Relaxed structures: Fm-3m Ca(100) on Pm-3m ThRh3(100)

1 cell of Ca(100) on 1 of ThRh3(100), with [01-1] along [010]; the film is strained by +4.2% and +4.2% in the plane and −8.9% along its normal. The learned potential PET-MAD placed the film on the substrate, for up to three pairs of terminations. DFT then relaxed up to 6 Å on each side of the interface, with the rest of the substrate held and the rest of the film rigid, and the same atoms of each slab alone.

The interface (5 Ca, 9 Rh and 3 Th atoms), relaxed in r2SCAN+rVV10:
17
Lattice="4.0949 0 0 0 4.0949 0 0 0 35.84" pbc="T T F"
Th 0.003 4.094 7.138
Rh 2.05 2.041 7.318
Rh 0.001 2.049 9.181
Rh 2.049 4.091 9.18
Th 4.094 0 11.232
Rh 2.048 2.049 11.252
Rh 2.047 0.001 13.255
Rh 0 2.048 13.255
Th 4.094 0.002 15.317
Rh 2.047 2.048 15.278
Rh 0.002 2.052 17.273
Rh 2.046 4.094 17.273
Ca 4.092 0.007 19.188
Ca 2.044 2.057 21.535
Ca 4.092 0.01 23.951
Ca 2.045 2.052 26.479
Ca 4.093 0.009 29.007

The slab of Pm-3m ThRh3(100) alone (9 Rh and 3 Th atoms), relaxed in r2SCAN+rVV10:
12
Lattice="4.0949 0 0 0 4.0949 0 0 0 24" pbc="T T F"
Th 0.003 4.094 6.969
Rh 2.05 2.041 7.148
Rh 0.001 2.049 9.011
Rh 2.049 4.091 9.011
Th 4.094 0 11.063
Rh 2.048 2.049 11.083
Rh 2.047 0.001 13.095
Rh 4.094 2.048 13.096
Rh 2.047 2.049 15.056
Th 4.094 0.002 15.168
Rh 2.045 0.001 17.053
Rh 0.003 2.05 17.053

The strained slab of Fm-3m Ca(100) alone (5 Ca atoms), relaxed in r2SCAN+rVV10:
5
Lattice="4.0949 0 0 0 4.0949 0 0 0 24" pbc="T T F"
Ca 4.09 0.011 6.953
Ca 2.045 2.06 9.46
Ca 0 0.018 11.991
Ca 2.049 2.06 14.519
Ca 0.001 0.016 17.047

The interface (5 Ca, 9 Rh and 3 Th atoms), relaxed in r2SCAN+rVV10:
17
Lattice="4.0949 0 0 0 4.0949 0 0 0 36" pbc="T T F"
Rh 4.09 2.045 6.503
Rh 2.05 4.077 6.501
Rh 2.047 2.044 8.434
Th 0.001 4.093 8.36
Rh 0.001 2.046 10.439
Rh 2.046 4.089 10.438
Rh 2.047 2.043 12.434
Th 0 4.091 12.479
Rh 0 2.044 14.526
Rh 2.048 4.092 14.527
Rh 2.048 2.045 16.418
Th 0 4.093 16.562
Ca 2.048 2.048 19.209
Ca 0.002 0.003 21.797
Ca 2.049 2.051 24.368
Ca 0.003 4.093 26.896
Ca 2.05 2.05 29.425

The slab of Pm-3m ThRh3(100) alone (9 Rh and 3 Th atoms), relaxed in r2SCAN+rVV10:
12
Lattice="4.0949 0 0 0 4.0949 0 0 0 24" pbc="T T F"
Rh 4.09 2.045 6.97
Rh 2.05 4.077 6.968
Th 0.001 4.093 8.828
Rh 2.047 2.044 8.901
Rh 0.001 2.046 10.906
Rh 2.046 4.089 10.905
Rh 2.048 2.043 12.908
Th 0 4.091 12.938
Rh 0.001 2.044 14.996
Rh 2.048 4.091 14.996
Rh 2.049 2.043 16.847
Th 0 0 17.01
